Relaxed surfaces of NiPd2 (I4/mmm)

Miller indices refer to the conventional cell with roughly a = 2.7 Å, c = 10.8 Å. A slab's termination, or an adsorbate's site, needn't be the most stable one. Unless it was free, the lattice is the bulk crystal's, which may come from another functional.

A (001) slab (3 Ni and 6 Pd atoms, net moment 4.8 μB), relaxed in r2SCAN:
9
Lattice="2.7425 0 0 0 2.7425 0 0 0 28.5428" pbc="T T F"
Pd 0 0 7.163
Ni 1.371 1.371 8.831
Pd 0 0 10.535
Pd 1.371 1.371 12.571
Ni 0 0 14.271
Pd 1.371 1.371 15.972
Pd 0 0 18.007
Ni 1.371 1.371 19.711
Pd 0 0 21.379

A (103) slab (5 Ni and 10 Pd atoms, net moment 8.3 μB), relaxed in r2SCAN:
15
Lattice="2.7425 0 0 -1.3713 6.8154 0 0 0 23.1634" pbc="T T F"
Pd 0 1.338 7.243
Ni 1.371 3.498 7.244
Pd 0 5.692 7.166
Ni 1.371 1.861 9.337
Pd 0 4.078 9.36
Pd 1.371 6.482 9.479
Pd 0 2.376 11.466
Ni 1.371 0.194 11.582
Pd 1.371 4.827 11.697
Pd 0 0.721 13.685
Pd 1.371 3.125 13.803
Ni 0 5.342 13.827
Ni 0 3.705 15.919
Pd 1.371 5.864 15.921
Pd 1.371 1.511 15.998

A (105) slab (7 Ni and 14 Pd atoms, net moment 11.5 μB), relaxed in r2SCAN:
21
Lattice="2.7425 0 0 -1.3713 8.7484 0 0 0 25.458" pbc="T T F"
Pd 0 2.31 7.181
Ni 1.371 4.367 7.693
Pd 0 6.487 8.11
Pd 0 0.059 8.706
Ni 1.371 2.223 9.307
Pd 0 4.412 9.872
Pd 1.371 6.756 10.549
Ni 1.371 0.142 10.948
Pd 0 2.266 11.495
Pd 1.371 4.599 12.281
Ni 0 6.75 12.729
Pd 0 0.152 13.177
Pd 1.371 2.485 13.963
Ni 0 4.61 14.51
Pd 1.371 6.743 14.91
Pd 1.371 0.339 15.587
Ni 0 2.528 16.151
Pd 1.371 4.693 16.752
Pd 0 7.013 17.348
Ni 0 0.385 17.765
Pd 1.371 2.442 18.277

A (102) slab (18 Ni and 36 Pd atoms, net moment 29.4 μB), relaxed in r2SCAN:
54
Lattice="2.7425 0 0 0 24.3466 0 0 0 25.2976" pbc="T T F"
Ni 0 24.126 7.241
Pd 1.371 22.023 7.476
Pd 1.371 10.252 7.861
Pd 0 19.666 7.934
Pd 0 7.763 7.981
Ni 1.371 5.611 8.372
Ni 1.371 17.55 8.447
Pd 0 3.463 8.684
Pd 0 15.443 8.822
Pd 1.371 1.045 8.918
Pd 1.371 13.029 9.156
Ni 0 23.122 9.372
Ni 0 10.966 9.841
Pd 1.371 20.968 10.028
Pd 1.371 8.812 10.157
Pd 0 6.432 10.39
Pd 0 18.563 10.402
Ni 1.371 4.238 10.707
Ni 1.371 16.366 10.783
Pd 0 2.051 11.096
Pd 0 14.206 11.292
Pd 1.371 23.946 11.386
Pd 1.371 11.859 11.774
Ni 0 21.888 12.027
Ni 0 9.722 12.187
Pd 1.371 19.772 12.522
Pd 1.371 7.589 12.572
Pd 0 5.11 12.725
Pd 0 17.274 12.776
Ni 1.371 2.978 13.111
Ni 1.371 15.158 13.27
Pd 0 0.84 13.524
Pd 0 13.099 13.911
Pd 1.371 22.84 14.005
Pd 1.371 10.649 14.202
Ni 0 20.68 14.515
Ni 0 8.461 14.59
Pd 1.371 6.267 14.908
Pd 1.371 18.482 14.896
Pd 0 3.887 15.14
Pd 0 16.078 15.269
Ni 1.371 1.733 15.457
Ni 1.371 13.923 15.925
Pd 0 24.017 16.142
Pd 0 11.654 16.38
Pd 1.371 21.603 16.475
Pd 1.371 9.236 16.613
Ni 0 7.088 16.925
Ni 0 19.496 16.851
Pd 1.371 4.936 17.316
Pd 0 2.447 17.437
Pd 1.371 17.38 17.363
Pd 0 15.023 17.822
Ni 1.371 12.92 18.056
